Relaxed structures: Cmmm BiTi8O7(010) on Cmcm NiB(110)

1 cell of BiTi8O7(010) on 2 of NiB(110), with [001] along [001]; the film is strained by +0.8% and −1.8% in the plane and +0.6% along its normal. The learned potential PET-MAD placed the film on the substrate, for up to three pairs of terminations. DFT then relaxed up to 6 Å on each side of the interface, with the rest of the substrate held and the rest of the film rigid, and the same atoms of each slab alone.

The interface (16 B, 2 Bi, 16 Ni, 14 O and 16 Ti atoms), relaxed in r2SCAN+rVV10:
64
Lattice="2.959 0 0 0 7.8615 0 0 0 40.32" pbc="T T F"
Ni 2.216 2.685 7.045
Ni 2.216 6.616 7.045
B 2.217 0.739 7.518
B 2.217 4.669 7.518
B 0.736 3.724 7.764
B 0.736 7.655 7.764
Ni 0.738 1.681 8.693
Ni 0.738 5.612 8.693
Ni 2.218 3.68 9.498
Ni 2.218 7.611 9.498
B 2.217 1.727 10.227
B 2.217 5.658 10.227
B 0.737 0.781 10.595
B 0.737 4.712 10.595
Ni 0.74 2.776 11.358
Ni 0.74 6.707 11.358
Ni 2.218 0.808 12.138
Ni 2.218 4.703 12.169
B 2.219 6.704 12.9
B 2.218 2.8 12.959
B 0.739 1.855 13.308
B 0.739 5.745 13.287
Ni 0.739 7.786 13.973
Ni 0.739 3.787 14.102
Ni 2.219 5.76 14.797
Ni 2.219 1.861 14.868
B 2.219 7.7 15.552
B 0.739 6.761 15.856
B 2.219 3.654 16.026
B 0.739 2.801 16.193
Ni 0.739 0.802 16.546
Ni 0.739 4.886 16.557
Ti 2.218 1.641 18.542
Ti 2.217 4.278 18.629
Bi 0.738 6.848 18.593
O 0.738 2.951 18.913
O 2.218 1.49 20.627
O 2.218 4.346 20.668
Ti 0.738 0.443 21.49
Ti 0.738 5.404 21.51
O 2.218 6.856 21.589
Ti 2.218 2.912 22.007
Ti 2.218 6.851 23.587
O 2.218 2.922 24.004
Ti 0.739 1.46 24.111
Ti 0.738 4.383 24.115
O 2.216 0.395 25.002
O 2.219 5.448 25.006
Ti 2.214 0.335 27.012
Bi 0.738 2.922 27.014
Ti 2.221 5.508 27.02
O 0.738 6.852 27.017
O 2.222 0.421 29.018
O 2.222 5.435 29.021
Ti 0.743 1.49 29.931
Ti 0.743 4.367 29.934
O 2.22 2.929 30.044
Ti 2.218 6.86 30.383
Ti 2.22 2.928 32.084
O 2.22 6.859 32.383
Ti 0.744 0.492 32.467
Ti 0.74 5.364 32.468
O 2.222 1.432 33.293
O 2.218 4.42 33.293

The slab of Cmcm NiB(110) alone (16 B and 16 Ni atoms), relaxed in r2SCAN+rVV10:
32
Lattice="2.959 0 0 0 7.8615 0 0 0 23.04" pbc="T T F"
Ni 2.216 2.685 6.814
Ni 2.216 6.616 6.814
B 2.217 0.739 7.287
B 2.217 4.669 7.287
B 0.736 3.724 7.532
B 0.736 7.655 7.532
Ni 0.738 1.681 8.461
Ni 0.738 5.612 8.461
Ni 2.218 3.68 9.266
Ni 2.218 7.611 9.266
B 2.217 1.727 9.995
B 2.217 5.658 9.995
B 0.737 0.781 10.364
B 0.737 4.712 10.364
Ni 0.74 2.776 11.126
Ni 0.74 6.707 11.126
Ni 2.218 0.785 11.903
Ni 2.218 4.716 11.903
B 2.219 2.773 12.698
B 2.219 6.704 12.698
B 0.739 1.823 13.06
B 0.739 5.754 13.06
Ni 0.739 3.812 13.769
Ni 0.739 7.743 13.769
Ni 2.219 1.874 14.618
Ni 2.219 5.805 14.618
B 2.219 3.704 15.617
B 2.219 7.634 15.617
B 0.739 2.801 15.771
B 0.739 6.732 15.771
Ni 0.739 0.851 16.228
Ni 0.739 4.781 16.228

The strained slab of Cmmm BiTi8O7(010) alone (2 Bi, 14 O and 16 Ti atoms), relaxed in r2SCAN+rVV10:
32
Lattice="2.959 0 0 0 7.8615 0 0 0 28.8" pbc="T T F"
Bi 0.739 6.82 7.001
O 0.739 2.889 7.108
Ti 2.218 1.478 7.335
Ti 2.219 4.302 7.335
O 2.219 1.538 9.261
O 2.219 4.241 9.261
Ti 0.739 0.402 10.088
Ti 0.739 5.378 10.088
O 2.219 6.82 10.178
Ti 2.219 2.89 10.673
Ti 2.219 6.818 12.219
O 2.219 2.89 12.636
Ti 0.74 1.428 12.744
Ti 0.739 4.351 12.748
O 2.217 0.363 13.634
O 2.22 5.416 13.639
Ti 2.215 0.302 15.644
Bi 0.739 2.89 15.647
O 0.739 6.82 15.65
Ti 2.222 5.476 15.652
O 2.223 0.388 17.651
O 2.223 5.403 17.653
Ti 0.744 1.457 18.564
Ti 0.743 4.335 18.567
O 2.221 2.897 18.677
Ti 2.219 6.827 19.016
Ti 2.221 2.896 20.716
O 2.221 6.827 21.016
Ti 0.745 0.46 21.099
Ti 0.741 5.331 21.1
O 2.223 1.4 21.926
O 2.219 4.388 21.926

The interface (16 B, 2 Bi, 16 Ni, 14 O and 16 Ti atoms), relaxed in r2SCAN+rVV10:
64
Lattice="2.959 0 0 0 7.8615 0 0 0 40.32" pbc="T T F"
Ni 2.216 2.685 6.948
Ni 2.216 6.616 6.948
B 2.217 0.739 7.421
B 2.217 4.669 7.421
B 0.736 3.724 7.667
B 0.736 7.655 7.667
Ni 0.738 1.681 8.595
Ni 0.738 5.612 8.595
Ni 2.218 3.68 9.4
Ni 2.218 7.611 9.4
B 2.217 1.727 10.13
B 2.217 5.658 10.13
B 0.737 0.781 10.498
B 0.737 4.712 10.498
Ni 0.74 2.776 11.26
Ni 0.74 6.707 11.26
Ni 2.218 0.792 12.04
Ni 2.218 4.715 12.061
B 2.218 2.779 12.846
B 2.218 6.706 12.821
B 0.739 1.842 13.197
B 0.739 5.755 13.189
Ni 0.739 3.809 13.948
Ni 0.738 7.766 13.9
Ni 2.218 5.755 14.73
Ni 2.218 1.864 14.782
B 2.218 7.663 15.604
B 2.218 3.756 15.729
B 0.738 6.745 15.775
B 0.738 2.821 15.944
Ni 0.738 0.834 16.468
Ni 0.738 4.823 16.517
O 0.735 5.593 18.34
O 0.735 0.558 18.381
Ti 2.214 4.526 19.115
Ti 2.214 1.613 19.16
O 0.734 3.068 19.194
Ti 0.734 6.99 19.673
Ti 0.734 3.077 21.22
O 0.734 7.003 21.672
Ti 2.214 0.59 21.779
Ti 2.213 5.56 21.775
O 0.734 1.699 22.646
O 0.734 4.453 22.642
Ti 0.738 1.734 24.664
O 2.213 3.079 24.661
Ti 0.731 4.423 24.655
Bi 2.213 7.01 24.658
O 0.734 1.676 26.672
O 0.733 4.483 26.67
Ti 2.213 0.606 27.564
Ti 2.213 5.553 27.557
O 0.734 7.01 27.669
Ti 0.734 3.081 28.087
Ti 0.733 7.005 29.647
O 0.732 3.077 30.095
Ti 2.214 1.639 30.172
Ti 2.213 4.512 30.176
O 0.733 0.54 31.052
O 0.735 5.612 31.056
Ti 0.729 0.516 32.945
Ti 0.733 5.614 32.952
O 2.21 6.998 33.233
Bi 2.215 3.065 33.432

The strained slab of Cmmm BiTi8O7(010) alone (2 Bi, 14 O and 16 Ti atoms), relaxed in r2SCAN+rVV10:
32
Lattice="2.959 0 0 0 7.8615 0 0 0 28.8" pbc="T T F"
O 0.721 0.599 6.887
O 0.72 5.558 6.887
Ti 2.2 1.594 7.677
O 0.721 3.079 7.652
Ti 2.2 4.563 7.676
Ti 0.721 7.009 8.128
Ti 0.721 3.078 9.712
O 0.721 7.01 10.138
Ti 2.201 0.595 10.272
Ti 2.201 5.564 10.27
O 0.722 1.7 11.145
O 0.721 4.457 11.143
Ti 0.731 1.734 13.158
O 2.206 3.078 13.155
Ti 0.723 4.422 13.15
Bi 2.206 7.01 13.152
O 0.727 1.675 15.167
O 0.726 4.482 15.164
Ti 2.206 0.606 16.058
Ti 2.206 5.553 16.052
O 0.727 7.01 16.164
Ti 0.727 3.081 16.582
Ti 0.726 7.004 18.142
O 0.725 3.077 18.59
Ti 2.206 1.639 18.667
Ti 2.206 4.512 18.67
O 0.726 0.539 19.547
O 0.728 5.611 19.551
Ti 0.722 0.515 21.44
Ti 0.726 5.613 21.446
O 2.203 6.998 21.728
Bi 2.208 3.065 21.927
